Relaxed structures: Si0.03125Ge0.96875/Si0.28125Ge0.65625Sn0.0625 on Si0.375Ge0.625(001)

Each layer is strained to the substrate's lattice, and an alloy is one quasirandom cell.

Bulk Si0.28125Ge0.65625Sn0.0625, strained in its (001) plane (21 Ge, 9 Si and 2 Sn atoms), relaxed in r2SCAN+rVV10:
32
Lattice="7.8743 0 0 0 7.8743 0 0 0 11.3864" pbc="T T T"
Si 0.091 0.014 0.604
Ge 3.848 7.832 0.603
Si 0.003 3.924 0.681
Ge 3.939 3.974 0.683
Sn 5.932 0 2.102
Ge 5.92 3.943 2.08
Ge 1.959 3.967 2.093
Ge 1.937 7.843 2.112
Ge 1.978 1.984 3.524
Si 1.969 5.889 3.522
Ge 5.895 2.074 3.606
Ge 5.904 5.806 3.603
Ge 0.046 5.785 4.929
Ge 3.921 1.981 5.018
Ge 0.017 2.091 4.969
Ge 3.896 5.893 4.98
Ge 3.914 3.946 6.442
Si 0.02 3.957 6.428
Sn 7.854 7.858 6.437
Ge 3.958 7.865 6.452
Ge 1.935 3.968 7.842
Ge 5.935 3.969 7.835
Ge 2.047 7.847 7.949
Si 5.824 7.843 7.943
Ge 1.944 2.007 9.278
Ge 5.929 1.962 9.28
Si 1.996 5.869 9.28
Si 5.877 5.908 9.278
Ge 0.012 5.892 10.646
Si 3.926 5.868 10.619
Si 0.017 1.981 10.695
Ge 3.922 2 10.669

A superlattice of the two layers (79 Ge, 14 Si and 3 Sn atoms), relaxed in r2SCAN:
96
Lattice="7.8743 0 0 0 7.8743 0 0 0 34.1772" pbc="T T T"
Si 0.008 -0.001 0.696
Ge 0.033 3.938 0.727
Ge 3.898 3.946 0.711
Ge 3.926 7.867 0.669
Ge 1.946 0.002 2.099
Ge 5.899 3.946 2.104
Ge 5.926 7.868 2.079
Ge 1.969 3.938 2.174
Ge 5.905 1.965 3.521
Ge 5.907 5.913 3.536
Ge 1.968 1.952 3.56
Ge 1.965 5.924 3.559
Ge 3.946 1.961 4.97
Ge 7.865 1.965 4.97
Ge 3.941 5.916 4.972
Ge 7.869 5.912 4.977
Ge 3.942 0.002 6.404
Ge 7.87 0.003 6.404
Ge 3.94 3.938 6.396
Ge 7.872 3.937 6.397
Ge 1.97 0.002 7.826
Ge 5.905 0.001 7.827
Ge 1.967 3.937 7.829
Ge 5.909 3.938 7.831
Ge 1.969 1.966 9.259
Ge 5.909 1.964 9.253
Ge 1.969 5.91 9.258
Ge 5.91 5.913 9.252
Ge 7.871 1.94 10.688
Ge 3.944 1.966 10.68
Ge 3.945 5.91 10.68
Ge 7.871 5.935 10.69
Si 0 0.001 12.089
Ge 3.943 0.001 12.115
Ge 3.955 3.937 12.101
Ge 7.862 3.937 12.083
Ge 1.93 0 13.498
Ge 5.951 0.003 13.513
Ge 1.962 3.939 13.481
Ge 5.919 3.934 13.545
Ge 1.95 1.987 14.908
Ge 1.951 5.889 14.911
Ge 5.932 1.958 14.972
Ge 5.931 5.916 14.96
Ge 3.911 1.966 16.331
Ge 3.919 5.907 16.327
Ge 0.037 1.989 16.412
Ge 0.028 5.884 16.405
Si 0.105 7.87 17.734
Ge 3.844 7.872 17.744
Si 0.016 3.94 17.824
Ge 3.929 3.937 17.755
Sn 5.941 0.007 19.22
Ge 5.906 3.935 19.177
Ge 1.976 3.962 19.214
Ge 1.938 7.846 19.245
Si 1.982 5.885 20.64
Ge 1.976 1.985 20.653
Ge 5.9 2.079 20.722
Ge 5.893 5.8 20.704
Ge 0.042 5.778 22.028
Ge 3.925 1.978 22.133
Ge 0.015 2.095 22.093
Ge 3.9 5.892 22.099
Si 0.018 3.961 23.54
Sn 7.851 7.85 23.55
Ge 3.916 3.943 23.553
Ge 3.96 7.864 23.567
Ge 1.935 3.969 24.95
Ge 5.935 3.969 24.943
Ge 2.049 7.845 25.065
Si 5.819 7.841 25.06
Ge 1.944 2.012 26.39
Ge 5.924 1.966 26.39
Si 1.998 5.863 26.391
Si 5.871 5.902 26.387
Ge 0.007 5.89 27.744
Si 3.925 5.852 27.734
Si 0.013 1.981 27.796
Ge 3.921 2.014 27.787
Si 0.085 0.012 29.081
Ge 3.844 7.828 29.073
Si 7.87 3.924 29.161
Ge 3.94 3.977 29.224
Ge 5.953 3.946 30.606
Ge 1.919 3.969 30.601
Ge 1.937 7.838 30.572
Sn 5.923 7.87 30.57
Ge 1.953 1.961 31.995
Si 1.938 5.91 32.006
Ge 5.913 2.049 32.097
Ge 5.929 5.83 32.109
Ge 3.882 5.887 33.418
Ge 0.022 1.954 33.491
Ge 3.908 1.989 33.452
Ge 0.05 5.922 33.487
